Relaxed structures: ScMoC2

In ScMoC2, every Sc atom was replaced by Y, Zr or Hf. Each began in the structure of ScMoC2, and the atoms and the lattice relaxed within its symmetry.

ScMoC2 (P63/mmc), relaxed in SG4 (VASP):
{"group": "P6_3/mmc", "cell": {"a": 3.104, "c": 10.383}, "sites": [["C", "4f", "1/3", "2/3", 0.6351], ["Mo", "2c", "1/3", "2/3", 0.25], ["Sc", "2a", 0, 0, 0]]}

ScMoC2 (P63/mmc), relaxed in r2SCAN+SOC (our DFT code):
{"group": "P6_3/mmc", "cell": {"a": 3.122, "c": 10.5}, "sites": [["C", "4f", "1/3", "2/3", 0.6347], ["Mo", "2c", "1/3", "2/3", 0.25], ["Sc", "2a", 0, 0, 0]]}

ScMoC2 (P63/mmc), relaxed in HSE06 (our DFT code):
{"group": "P6_3/mmc", "cell": {"a": 3.108, "c": 10.428}, "sites": [["C", "4f", "1/3", "2/3", 0.6357], ["Mo", "2c", "1/3", "2/3", 0.25], ["Sc", "2a", 0, 0, 0]]}

ScMoC2 (P63/mmc), relaxed in HSE12+SOC (our DFT code):
{"group": "P6_3/mmc", "cell": {"a": 3.103, "c": 10.422}, "sites": [["C", "4f", "1/3", "2/3", 0.6357], ["Mo", "2c", "1/3", "2/3", 0.25], ["Sc", "2a", 0, 0, 0]]}

YMoC2 (P63/mmc), relaxed in PBEsol (our DFT code):
{"group": "P6_3/mmc", "cell": {"a": 3.232, "c": 10.798}, "sites": [["C", "4f", "1/3", "2/3", 0.6471], ["Mo", "2c", "1/3", "2/3", 0.25], ["Y", "2a", 0, 0, 0]]}

YMoC2 (P63/mmc), relaxed in SG4 (VASP):
{"group": "P6_3/mmc", "cell": {"a": 3.229, "c": 10.781}, "sites": [["C", "4f", "1/3", "2/3", 0.6471], ["Mo", "2c", "1/3", "2/3", 0.25], ["Y", "2a", 0, 0, 0]]}

YMoC2 (P63/mmc), relaxed in r2SCAN+SOC (our DFT code):
{"group": "P6_3/mmc", "cell": {"a": 3.256, "c": 10.894}, "sites": [["C", "4f", "1/3", "2/3", 0.6467], ["Mo", "2c", "1/3", "2/3", 0.25], ["Y", "2a", 0, 0, 0]]}

YMoC2 (P63/mmc), relaxed in HSE06 (our DFT code):
{"group": "P6_3/mmc", "cell": {"a": 3.235, "c": 10.839}, "sites": [["C", "4f", "1/3", "2/3", 0.6476], ["Mo", "2c", "1/3", "2/3", 0.25], ["Y", "2a", 0, 0, 0]]}

YMoC2 (P63/mmc), relaxed in HSE12+SOC (our DFT code):
{"group": "P6_3/mmc", "cell": {"a": 3.23, "c": 10.827}, "sites": [["C", "4f", "1/3", "2/3", 0.6477], ["Mo", "2c", "1/3", "2/3", 0.25], ["Y", "2a", 0, 0, 0]]}

ZrMoC2 (P63/mmc), relaxed in r2SCAN (our DFT code):
{"group": "P6_3/mmc", "cell": {"a": 3.151, "c": 10.629}, "sites": [["C", "4f", "1/3", "2/3", 0.6323], ["Mo", "2c", "1/3", "2/3", 0.25], ["Zr", "2a", 0, 0, 0]]}

ZrMoC2 (P63/mmc), relaxed in PBEsol (our DFT code):
{"group": "P6_3/mmc", "cell": {"a": 3.13, "c": 10.542}, "sites": [["C", "4f", "1/3", "2/3", 0.6329], ["Mo", "2c", "1/3", "2/3", 0.25], ["Zr", "2a", 0, 0, 0]]}

ZrMoC2 (P63/mmc), relaxed in SG4 (VASP):
{"group": "P6_3/mmc", "cell": {"a": 3.128, "c": 10.536}, "sites": [["C", "4f", "1/3", "2/3", 0.633], ["Mo", "2c", "1/3", "2/3", 0.25], ["Zr", "2a", 0, 0, 0]]}

ZrMoC2 (P63/mmc), relaxed in r2SCAN+SOC (our DFT code):
{"group": "P6_3/mmc", "cell": {"a": 3.151, "c": 10.628}, "sites": [["C", "4f", "1/3", "2/3", 0.6323], ["Mo", "2c", "1/3", "2/3", 0.25], ["Zr", "2a", 0, 0, 0]]}

ZrMoC2 (P63/mmc), relaxed in HSE06 (our DFT code):
{"group": "P6_3/mmc", "cell": {"a": 3.13, "c": 10.565}, "sites": [["C", "4f", "1/3", "2/3", 0.6328], ["Mo", "2c", "1/3", "2/3", 0.25], ["Zr", "2a", 0, 0, 0]]}

ZrMoC2 (P63/mmc), relaxed in HSE12+SOC (our DFT code):
{"group": "P6_3/mmc", "cell": {"a": 3.125, "c": 10.555}, "sites": [["C", "4f", "1/3", "2/3", 0.6327], ["Mo", "2c", "1/3", "2/3", 0.25], ["Zr", "2a", 0, 0, 0]]}

HfMoC2 (P63/mmc), relaxed in r2SCAN (our DFT code) (doubtful):
{"group": "P6_3/mmc", "cell": {"a": 3.125, "c": 10.576}, "sites": [["C", "4f", "1/3", "2/3", 0.63], ["Hf", "2a", 0, 0, 0], ["Mo", "2c", "1/3", "2/3", 0.25]]}

HfMoC2 (P63/mmc), relaxed in PBEsol (our DFT code):
{"group": "P6_3/mmc", "cell": {"a": 3.107, "c": 10.504}, "sites": [["C", "4f", "1/3", "2/3", 0.6308], ["Hf", "2a", 0, 0, 0], ["Mo", "2c", "1/3", "2/3", 0.25]]}

HfMoC2 (P63/mmc), relaxed in SG4 (VASP):
{"group": "P6_3/mmc", "cell": {"a": 3.104, "c": 10.489}, "sites": [["C", "4f", "1/3", "2/3", 0.6308], ["Hf", "2a", 0, 0, 0], ["Mo", "2c", "1/3", "2/3", 0.25]]}

HfMoC2 (P63/mmc), relaxed in r2SCAN+SOC (our DFT code):
{"group": "P6_3/mmc", "cell": {"a": 3.124, "c": 10.573}, "sites": [["C", "4f", "1/3", "2/3", 0.6299], ["Hf", "2a", 0, 0, 0], ["Mo", "2c", "1/3", "2/3", 0.25]]}

HfMoC2 (P63/mmc), relaxed in HSE06 (our DFT code):
{"group": "P6_3/mmc", "cell": {"a": 3.111, "c": 10.539}, "sites": [["C", "4f", "1/3", "2/3", 0.6311], ["Hf", "2a", 0, 0, 0], ["Mo", "2c", "1/3", "2/3", 0.25]]}

HfMoC2 (P63/mmc), relaxed in HSE12+SOC (our DFT code):
{"group": "P6_3/mmc", "cell": {"a": 3.106, "c": 10.528}, "sites": [["C", "4f", "1/3", "2/3", 0.631], ["Hf", "2a", 0, 0, 0], ["Mo", "2c", "1/3", "2/3", 0.25]]}

YMoC2 (P63/mmc), held on the lattice of ScMoC2, relaxed in r2SCAN (our DFT code):
{"group": "P6_3/mmc", "cell": {"a": 3.122, "c": 10.495}, "sites": [["C", "4f", "1/3", "2/3", 0.6447], ["Mo", "2c", "1/3", "2/3", 0.25], ["Y", "2a", 0, 0, 0]]}

YMoC2 (P63/mmc), held on the lattice of ScMoC2, relaxed in PBEsol (our DFT code):
{"group": "P6_3/mmc", "cell": {"a": 3.104, "c": 10.387}, "sites": [["C", "4f", "1/3", "2/3", 0.6449], ["Mo", "2c", "1/3", "2/3", 0.25], ["Y", "2a", 0, 0, 0]]}

YMoC2 (P63/mmc), held on the lattice of ScMoC2, relaxed in SG4 (VASP):
{"group": "P6_3/mmc", "cell": {"a": 3.104, "c": 10.383}, "sites": [["C", "4f", "1/3", "2/3", 0.6449], ["Mo", "2c", "1/3", "2/3", 0.25], ["Y", "2a", 0, 0, 0]]}

YMoC2 (P63/mmc), held on the lattice of ScMoC2, relaxed in r2SCAN+SOC (our DFT code):
{"group": "P6_3/mmc", "cell": {"a": 3.122, "c": 10.5}, "sites": [["C", "4f", "1/3", "2/3", 0.6447], ["Mo", "2c", "1/3", "2/3", 0.25], ["Y", "2a", 0, 0, 0]]}

YMoC2 (P63/mmc), held on the lattice of ScMoC2, relaxed in HSE06 (our DFT code):
{"group": "P6_3/mmc", "cell": {"a": 3.108, "c": 10.427}, "sites": [["C", "4f", "1/3", "2/3", 0.6454], ["Mo", "2c", "1/3", "2/3", 0.25], ["Y", "2a", 0, 0, 0]]}

YMoC2 (P63/mmc), held on the lattice of ScMoC2, relaxed in HSE12+SOC (our DFT code):
{"group": "P6_3/mmc", "cell": {"a": 3.103, "c": 10.423}, "sites": [["C", "4f", "1/3", "2/3", 0.6455], ["Mo", "2c", "1/3", "2/3", 0.25], ["Y", "2a", 0, 0, 0]]}
